Relaxed structures from a DFT study of SiH4 adsorbed on Ru(0001) precovered with 7.9 O per nm²

They can include metastable forms and reference structures, such as a clean host or a free molecule. Learned potentials proposed many of the starting structures, and made any amorphous part.

A slab (H4O8Ru64Si), relaxed in rev-vdW-DF2 with the first 32 atoms held:
77
Lattice="10.8425 0 0 -5.4212 9.3898 0 0 0 25" pbc="T T F"
Ru 0 1.565 6
Ru 2.711 1.565 6
Ru 5.421 1.565 6
Ru 8.132 1.565 6
Ru -1.355 3.912 6
Ru 1.355 3.912 6
Ru 4.066 3.912 6
Ru 6.777 3.912 6
Ru -2.711 6.26 6
Ru 0 6.26 6
Ru 2.711 6.26 6
Ru 5.421 6.26 6
Ru -4.066 8.607 6
Ru -1.355 8.607 6
Ru 1.355 8.607 6
Ru 4.066 8.607 6
Ru 1.355 0.783 8.138
Ru 4.066 0.783 8.138
Ru 6.777 0.783 8.138
Ru 9.487 0.783 8.138
Ru 0 3.13 8.138
Ru 2.711 3.13 8.138
Ru 5.421 3.13 8.138
Ru 8.132 3.13 8.138
Ru -1.355 5.477 8.138
Ru 1.355 5.477 8.138
Ru 4.066 5.477 8.138
Ru 6.777 5.477 8.138
Ru -2.711 7.825 8.138
Ru 0 7.825 8.138
Ru 2.711 7.825 8.138
Ru 5.421 7.825 8.138
Ru 8.129 1.564 10.245
Ru 4.056 3.905 10.249
Ru -2.713 6.277 10.241
Ru 2.698 6.258 10.248
Ru -4.05 8.598 10.241
Ru -0.012 1.568 10.292
Ru 2.702 1.577 10.269
Ru 5.432 1.576 10.272
Ru -1.357 3.9 10.291
Ru 1.355 3.912 10.262
Ru 6.771 3.912 10.255
Ru 0.008 6.247 10.27
Ru -1.373 8.595 10.272
Ru 1.375 8.612 10.269
Ru 4.059 8.603 10.256
Ru 5.423 6.261 10.358
Ru 1.369 0.785 12.348
Ru 4.096 0.8 12.384
Ru 6.752 0.769 12.361
Ru 9.482 0.826 12.426
Ru -0.044 3.104 12.379
Ru 2.7 3.073 12.436
Ru 5.363 3.13 12.393
Ru 8.166 3.103 12.424
Ru -1.344 5.484 12.35
Ru 1.299 5.499 12.438
Ru 6.782 5.483 12.417
Ru -2.716 7.826 12.417
Ru 0.037 7.843 12.383
Ru 2.68 7.775 12.395
Ru 5.438 7.826 12.421
Ru 4.071 5.481 12.463
O 1.239 3.847 13.635
O 6.769 3.892 13.613
O 4.05 8.606 13.61
O 8.06 1.521 13.657
O 4.051 3.872 13.687
O -2.622 6.228 13.65
O 2.672 6.264 13.687
O -4.048 8.699 13.66
H 3.792 1.059 14.029
H 0.116 7.447 14.027
Si -0.639 9.017 14.434
H 5.853 0.249 15.268
H -1.658 8.424 15.346

A slab (H4O8Ru64Si), relaxed in rev-vdW-DF2 with the first 32 atoms held:
77
Lattice="10.8425 0 0 -5.4212 9.3898 0 0 0 25" pbc="T T F"
Ru 0 1.565 6
Ru 2.711 1.565 6
Ru 5.421 1.565 6
Ru 8.132 1.565 6
Ru -1.355 3.912 6
Ru 1.355 3.912 6
Ru 4.066 3.912 6
Ru 6.777 3.912 6
Ru -2.711 6.26 6
Ru 0 6.26 6
Ru 2.711 6.26 6
Ru 5.421 6.26 6
Ru -4.066 8.607 6
Ru -1.355 8.607 6
Ru 1.355 8.607 6
Ru 4.066 8.607 6
Ru 1.355 0.783 8.138
Ru 4.066 0.783 8.138
Ru 6.777 0.783 8.138
Ru 9.487 0.783 8.138
Ru 0 3.13 8.138
Ru 2.711 3.13 8.138
Ru 5.421 3.13 8.138
Ru 8.132 3.13 8.138
Ru -1.355 5.477 8.138
Ru 1.355 5.477 8.138
Ru 4.066 5.477 8.138
Ru 6.777 5.477 8.138
Ru -2.711 7.825 8.138
Ru 0 7.825 8.138
Ru 2.711 7.825 8.138
Ru 5.421 7.825 8.138
Ru 4.074 3.895 10.241
Ru 4.054 8.614 10.243
Ru -0.001 1.573 10.268
Ru 2.699 1.571 10.259
Ru 5.416 1.577 10.269
Ru 8.153 1.572 10.281
Ru -1.348 3.909 10.268
Ru 1.348 3.911 10.266
Ru 6.775 3.911 10.271
Ru 0 6.247 10.265
Ru 5.428 6.25 10.261
Ru -2.708 6.262 10.26
Ru 2.712 6.265 10.289
Ru -4.064 8.609 10.286
Ru -1.361 8.602 10.255
Ru 1.367 8.596 10.25
Ru 1.413 0.724 12.384
Ru 4.005 0.777 12.396
Ru 6.807 0.794 12.358
Ru 9.48 0.792 12.41
Ru 2.754 3.132 12.392
Ru 5.43 3.101 12.422
Ru 8.131 3.1 12.428
Ru -1.336 5.497 12.422
Ru 4.059 5.474 12.431
Ru 1.38 5.558 12.377
Ru 0.04 7.78 12.383
Ru 2.665 7.781 12.37
Ru 5.415 7.813 12.408
Ru -2.72 7.871 12.368
Ru -0.007 3.13 12.468
Ru 6.788 5.502 12.511
O 0.104 1.464 13.635
O 1.406 4.011 13.596
O 3.963 8.582 13.61
O 6.784 3.813 13.679
O -1.368 3.921 13.674
O 4.075 3.864 13.67
O 5.38 6.307 13.684
O -2.632 6.414 13.669
H 6.973 0.823 14.06
H 3.777 0.886 14.06
H 0.063 7.619 14.08
Si 5.408 0.012 14.154
H 5.386 0.021 15.639

A slab (H4O8Ru64Si), relaxed in rev-vdW-DF2 with the first 32 atoms held:
77
Lattice="10.8425 0 0 -5.4212 9.3898 0 0 0 25" pbc="T T F"
Ru 0 1.565 6
Ru 2.711 1.565 6
Ru 5.421 1.565 6
Ru 8.132 1.565 6
Ru -1.355 3.912 6
Ru 1.355 3.912 6
Ru 4.066 3.912 6
Ru 6.777 3.912 6
Ru -2.711 6.26 6
Ru 0 6.26 6
Ru 2.711 6.26 6
Ru 5.421 6.26 6
Ru -4.066 8.607 6
Ru -1.355 8.607 6
Ru 1.355 8.607 6
Ru 4.066 8.607 6
Ru 1.355 0.783 8.138
Ru 4.066 0.783 8.138
Ru 6.777 0.783 8.138
Ru 9.487 0.783 8.138
Ru 0 3.13 8.138
Ru 2.711 3.13 8.138
Ru 5.421 3.13 8.138
Ru 8.132 3.13 8.138
Ru -1.355 5.477 8.138
Ru 1.355 5.477 8.138
Ru 4.066 5.477 8.138
Ru 6.777 5.477 8.138
Ru -2.711 7.825 8.138
Ru 0 7.825 8.138
Ru 2.711 7.825 8.138
Ru 5.421 7.825 8.138
Ru -0.01 1.567 10.248
Ru -2.7 6.248 10.241
Ru 4.057 8.624 10.239
Ru 2.714 1.555 10.252
Ru 5.414 1.565 10.267
Ru 8.147 1.552 10.269
Ru -1.343 3.934 10.271
Ru 1.359 3.92 10.32
Ru 4.073 3.91 10.264
Ru 6.765 3.925 10.27
Ru -0.006 6.245 10.259
Ru 2.712 6.254 10.276
Ru 5.419 6.251 10.274
Ru -4.088 8.621 10.317
Ru -1.351 8.612 10.268
Ru 1.361 8.595 10.269
Ru 4.101 0.698 12.372
Ru 1.37 0.76 12.415
Ru 6.721 0.777 12.405
Ru 9.479 0.775 12.413
Ru 2.728 3.131 12.432
Ru 5.455 3.123 12.365
Ru 8.109 3.147 12.377
Ru -0.01 3.169 12.369
Ru -1.342 5.452 12.426
Ru 1.341 5.454 12.437
Ru 6.805 5.476 12.397
Ru -2.73 7.864 12.357
Ru -0.005 7.888 12.372
Ru 2.718 7.871 12.421
Ru 5.418 7.855 12.428
Ru 4.066 5.452 12.479
O 2.787 1.477 13.621
O 0 1.663 13.62
O -2.69 6.326 13.617
O -0.004 6.337 13.624
O 5.489 6.261 13.64
O 4.143 3.819 13.665
O 2.655 6.274 13.654
O 4.059 8.646 13.696
H 6.581 0.373 14.035
H 8.399 3.395 14.031
Si 7.404 1.97 14.427
H 8.41 1.363 15.344
H 6.342 2.602 15.265

A slab (H4O8Ru64Si), relaxed in rev-vdW-DF2 with the first 32 atoms held:
77
Lattice="10.8425 0 0 -5.4212 9.3898 0 0 0 25" pbc="T T F"
Ru 0 1.565 6
Ru 2.711 1.565 6
Ru 5.421 1.565 6
Ru 8.132 1.565 6
Ru -1.355 3.912 6
Ru 1.355 3.912 6
Ru 4.066 3.912 6
Ru 6.777 3.912 6
Ru -2.711 6.26 6
Ru 0 6.26 6
Ru 2.711 6.26 6
Ru 5.421 6.26 6
Ru -4.066 8.607 6
Ru -1.355 8.607 6
Ru 1.355 8.607 6
Ru 4.066 8.607 6
Ru 1.355 0.783 8.138
Ru 4.066 0.783 8.138
Ru 6.777 0.783 8.138
Ru 9.487 0.783 8.138
Ru 0 3.13 8.138
Ru 2.711 3.13 8.138
Ru 5.421 3.13 8.138
Ru 8.132 3.13 8.138
Ru -1.355 5.477 8.138
Ru 1.355 5.477 8.138
Ru 4.066 5.477 8.138
Ru 6.777 5.477 8.138
Ru -2.711 7.825 8.138
Ru 0 7.825 8.138
Ru 2.711 7.825 8.138
Ru 5.421 7.825 8.138
Ru 5.438 1.566 10.249
Ru 6.779 3.911 10.224
Ru -2.704 6.245 10.249
Ru 0.009 1.56 10.261
Ru 2.7 1.571 10.252
Ru 8.124 1.56 10.275
Ru -1.355 3.922 10.275
Ru 1.357 3.918 10.269
Ru 4.058 3.92 10.277
Ru -0.007 6.26 10.261
Ru 2.704 6.264 10.287
Ru 5.411 6.263 10.278
Ru -4.076 8.613 10.252
Ru -1.346 8.602 10.281
Ru 1.352 8.614 10.261
Ru 4.062 8.604 10.268
Ru 4.091 0.797 12.335
Ru -2.712 7.796 12.335
Ru 6.743 0.782 12.357
Ru 9.488 0.82 12.422
Ru -0.032 3.111 12.422
Ru 2.751 3.12 12.422
Ru 5.393 3.115 12.375
Ru 8.167 3.109 12.382
Ru -1.372 5.505 12.357
Ru 4.08 5.469 12.367
Ru 6.775 5.509 12.375
Ru 5.45 7.795 12.422
Ru -0.069 7.864 12.431
Ru 1.385 0.765 12.529
Ru 1.344 5.466 12.488
Ru 2.715 7.84 12.488
O 1.349 3.871 13.648
O 4.099 8.634 13.648
O 2.881 1.548 13.68
O -0.076 1.609 13.705
O 2.816 6.199 13.67
O -0.147 6.274 13.674
O -3.966 8.469 13.68
O 1.269 8.727 13.674
H 5.255 2.978 14.058
H 8.324 3.013 14.065
Si 6.776 3.913 14.141
H 6.819 5.7 14.057
H 6.77 3.919 15.627

A slab (H4O8Ru64Si), relaxed in rev-vdW-DF2 with the first 32 atoms held:
77
Lattice="10.8425 0 0 -5.4212 9.3898 0 0 0 25" pbc="T T F"
Ru 0 1.565 6
Ru 2.711 1.565 6
Ru 5.421 1.565 6
Ru 8.132 1.565 6
Ru -1.355 3.912 6
Ru 1.355 3.912 6
Ru 4.066 3.912 6
Ru 6.777 3.912 6
Ru -2.711 6.26 6
Ru 0 6.26 6
Ru 2.711 6.26 6
Ru 5.421 6.26 6
Ru -4.066 8.607 6
Ru -1.355 8.607 6
Ru 1.355 8.607 6
Ru 4.066 8.607 6
Ru 1.355 0.783 8.138
Ru 4.066 0.783 8.138
Ru 6.777 0.783 8.138
Ru 9.487 0.783 8.138
Ru 0 3.13 8.138
Ru 2.711 3.13 8.138
Ru 5.421 3.13 8.138
Ru 8.132 3.13 8.138
Ru -1.355 5.477 8.138
Ru 1.355 5.477 8.138
Ru 4.066 5.477 8.138
Ru 6.777 5.477 8.138
Ru -2.711 7.825 8.138
Ru 0 7.825 8.138
Ru 2.711 7.825 8.138
Ru 5.421 7.825 8.138
Ru 4.061 3.908 10.241
Ru -2.713 6.276 10.248
Ru 2.699 6.264 10.249
Ru -0.012 1.563 10.272
Ru 2.702 1.571 10.265
Ru 5.427 1.571 10.281
Ru 8.137 1.551 10.254
Ru -1.352 3.905 10.319
Ru 1.348 3.919 10.263
Ru 6.777 3.919 10.252
Ru 0.002 6.247 10.28
Ru 5.43 6.246 10.316
Ru -4.042 8.603 10.27
Ru -1.371 8.601 10.257
Ru 1.375 8.613 10.264
Ru 4.06 8.618 10.265
Ru 1.417 0.739 12.368
Ru 4.06 0.788 12.412
Ru 6.772 0.772 12.36
Ru 2.746 3.113 12.425
Ru 5.388 3.132 12.399
Ru 8.145 3.097 12.419
Ru -0.015 3.157 12.431
Ru -1.312 5.467 12.382
Ru 1.303 5.503 12.438
Ru 4.091 5.473 12.446
Ru 6.776 5.516 12.412
Ru 0.044 7.848 12.369
Ru 2.692 7.79 12.398
Ru 5.461 7.791 12.36
Ru -2.75 7.877 12.388
Ru 9.479 0.789 12.471
O 0.12 1.533 13.62
O 1.326 3.919 13.648
O 6.786 3.926 13.615
O -2.624 6.301 13.607
O 4.132 8.518 13.603
O 8.037 1.529 13.684
O 4.088 3.884 13.692
O 2.68 6.276 13.662
H 3.731 1.106 14.026
H 0.123 7.503 14.037
Si -0.673 9.02 14.43
H 5.78 0.257 15.307
H -1.71 8.398 15.307

A slab (H4O8Ru64Si), relaxed in rev-vdW-DF2 with the first 32 atoms held:
77
Lattice="10.8425 0 0 -5.4212 9.3898 0 0 0 25" pbc="T T F"
Ru 0 1.565 6
Ru 2.711 1.565 6
Ru 5.421 1.565 6
Ru 8.132 1.565 6
Ru -1.355 3.912 6
Ru 1.355 3.912 6
Ru 4.066 3.912 6
Ru 6.777 3.912 6
Ru -2.711 6.26 6
Ru 0 6.26 6
Ru 2.711 6.26 6
Ru 5.421 6.26 6
Ru -4.066 8.607 6
Ru -1.355 8.607 6
Ru 1.355 8.607 6
Ru 4.066 8.607 6
Ru 1.355 0.783 8.138
Ru 4.066 0.783 8.138
Ru 6.777 0.783 8.138
Ru 9.487 0.783 8.138
Ru 0 3.13 8.138
Ru 2.711 3.13 8.138
Ru 5.421 3.13 8.138
Ru 8.132 3.13 8.138
Ru -1.355 5.477 8.138
Ru 1.355 5.477 8.138
Ru 4.066 5.477 8.138
Ru 6.777 5.477 8.138
Ru -2.711 7.825 8.138
Ru 0 7.825 8.138
Ru 2.711 7.825 8.138
Ru 5.421 7.825 8.138
Ru 0.004 1.55 10.261
Ru 2.714 1.549 10.259
Ru 5.425 1.549 10.26
Ru 8.135 1.549 10.259
Ru -1.359 3.937 10.291
Ru 1.352 3.937 10.29
Ru 4.062 3.937 10.291
Ru 6.773 3.937 10.291
Ru -2.708 6.244 10.259
Ru 0.003 6.244 10.259
Ru 2.715 6.244 10.259
Ru 5.425 6.244 10.259
Ru -4.07 8.632 10.291
Ru -1.359 8.632 10.291
Ru 1.351 8.632 10.291
Ru 4.062 8.632 10.291
Ru 1.361 0.738 12.443
Ru 4.069 0.739 12.444
Ru 6.781 0.738 12.443
Ru 9.489 0.737 12.442
Ru -0.002 3.185 12.362
Ru 2.708 3.185 12.363
Ru 5.419 3.185 12.364
Ru 8.129 3.185 12.364
Ru -1.352 5.435 12.437
Ru 1.36 5.435 12.438
Ru 4.07 5.433 12.443
Ru 6.781 5.433 12.443
Ru -2.713 7.88 12.364
Ru -0.003 7.88 12.364
Ru 2.708 7.879 12.364
Ru 5.419 7.88 12.363
O 0.004 1.63 13.613
O 2.716 1.639 13.615
O 5.426 1.637 13.613
O 8.136 1.637 13.614
O -2.705 6.332 13.613
O 0.005 6.33 13.612
O 2.716 6.332 13.613
O 5.427 6.333 13.613
H -1.415 3.909 15.38
H 1.014 3.932 15.369
Si -0.195 3.751 16.227
H -0.179 2.388 16.826
H -0.2 4.788 17.296

A slab (H4O8Ru64Si), relaxed in rev-vdW-DF2 with the first 32 atoms held:
77
Lattice="10.8425 0 0 -5.4212 9.3898 0 0 0 25" pbc="T T F"
Ru 0 1.565 6
Ru 2.711 1.565 6
Ru 5.421 1.565 6
Ru 8.132 1.565 6
Ru -1.355 3.912 6
Ru 1.355 3.912 6
Ru 4.066 3.912 6
Ru 6.777 3.912 6
Ru -2.711 6.26 6
Ru 0 6.26 6
Ru 2.711 6.26 6
Ru 5.421 6.26 6
Ru -4.066 8.607 6
Ru -1.355 8.607 6
Ru 1.355 8.607 6
Ru 4.066 8.607 6
Ru 1.355 0.783 8.138
Ru 4.066 0.783 8.138
Ru 6.777 0.783 8.138
Ru 9.487 0.783 8.138
Ru 0 3.13 8.138
Ru 2.711 3.13 8.138
Ru 5.421 3.13 8.138
Ru 8.132 3.13 8.138
Ru -1.355 5.477 8.138
Ru 1.355 5.477 8.138
Ru 4.066 5.477 8.138
Ru 6.777 5.477 8.138
Ru -2.711 7.825 8.138
Ru 0 7.825 8.138
Ru 2.711 7.825 8.138
Ru 5.421 7.825 8.138
Ru 0.002 1.548 10.258
Ru 5.425 1.548 10.259
Ru 8.135 1.547 10.259
Ru 2.714 1.55 10.262
Ru -1.359 3.937 10.294
Ru 1.353 3.935 10.296
Ru 4.061 3.935 10.295
Ru 6.773 3.937 10.294
Ru -2.707 6.243 10.258
Ru 0.003 6.242 10.259
Ru 2.713 6.243 10.259
Ru 5.425 6.242 10.258
Ru -4.071 8.63 10.293
Ru -1.359 8.631 10.294
Ru 1.351 8.631 10.294
Ru 4.062 8.631 10.294
Ru 1.35 0.736 12.438
Ru 4.075 0.737 12.442
Ru 6.775 0.741 12.44
Ru 9.493 0.74 12.441
Ru -0.004 3.188 12.368
Ru 2.708 3.187 12.376
Ru 5.419 3.189 12.367
Ru 8.129 3.187 12.367
Ru -1.352 5.435 12.441
Ru 1.359 5.435 12.44
Ru 4.069 5.436 12.437
Ru 6.78 5.435 12.441
Ru -2.714 7.883 12.366
Ru -0.003 7.882 12.368
Ru 2.707 7.884 12.367
Ru 5.417 7.881 12.368
O 0.004 1.64 13.616
O 2.71 1.621 13.606
O 5.427 1.642 13.617
O 8.136 1.635 13.61
O -2.706 6.333 13.611
O 0.006 6.33 13.612
O 2.715 6.333 13.611
O 5.426 6.33 13.613
H 3.188 3.958 15.203
H 4.119 2.092 16.444
Si 3.703 3.521 16.54
H 4.868 4.372 16.909
H 2.617 3.678 17.547

A slab (H4O8Ru64Si), relaxed in rev-vdW-DF2 with the first 32 atoms held:
77
Lattice="10.8425 0 0 -5.4212 9.3898 0 0 0 25" pbc="T T F"
Ru 0 1.565 6
Ru 2.711 1.565 6
Ru 5.421 1.565 6
Ru 8.132 1.565 6
Ru -1.355 3.912 6
Ru 1.355 3.912 6
Ru 4.066 3.912 6
Ru 6.777 3.912 6
Ru -2.711 6.26 6
Ru 0 6.26 6
Ru 2.711 6.26 6
Ru 5.421 6.26 6
Ru -4.066 8.607 6
Ru -1.355 8.607 6
Ru 1.355 8.607 6
Ru 4.066 8.607 6
Ru 1.355 0.783 8.138
Ru 4.066 0.783 8.138
Ru 6.777 0.783 8.138
Ru 9.487 0.783 8.138
Ru 0 3.13 8.138
Ru 2.711 3.13 8.138
Ru 5.421 3.13 8.138
Ru 8.132 3.13 8.138
Ru -1.355 5.477 8.138
Ru 1.355 5.477 8.138
Ru 4.066 5.477 8.138
Ru 6.777 5.477 8.138
Ru -2.711 7.825 8.138
Ru 0 7.825 8.138
Ru 2.711 7.825 8.138
Ru 5.421 7.825 8.138
Ru 0.003 1.549 10.261
Ru 2.713 1.548 10.26
Ru 5.424 1.547 10.259
Ru 8.134 1.548 10.259
Ru -1.359 3.936 10.293
Ru 1.35 3.935 10.292
Ru 4.062 3.937 10.292
Ru 6.772 3.936 10.292
Ru -2.708 6.241 10.259
Ru 0.002 6.243 10.259
Ru 2.714 6.242 10.258
Ru 5.424 6.242 10.259
Ru -4.07 8.632 10.293
Ru -1.36 8.632 10.293
Ru 1.351 8.632 10.292
Ru 4.062 8.631 10.292
Ru 1.36 0.737 12.442
Ru 4.064 0.738 12.443
Ru 6.779 0.737 12.441
Ru 9.485 0.734 12.439
Ru -0.005 3.185 12.372
Ru 2.708 3.185 12.369
Ru 5.418 3.186 12.368
Ru 8.128 3.186 12.368
Ru -1.355 5.434 12.438
Ru 1.359 5.435 12.433
Ru 4.068 5.432 12.44
Ru 6.78 5.432 12.441
Ru -2.714 7.881 12.37
Ru -0.003 7.882 12.367
Ru 2.706 7.88 12.368
Ru 5.417 7.882 12.368
O -0.001 1.625 13.607
O 2.714 1.635 13.616
O 5.424 1.633 13.609
O 8.133 1.634 13.611
O -2.706 6.327 13.613
O 0.004 6.326 13.608
O 2.715 6.327 13.611
O 5.425 6.328 13.61
H 1.205 3.794 15.189
H -0.819 4.8 16.073
Si 0.635 4.585 16.324
H 1.343 5.891 16.407
H 0.822 3.814 17.585
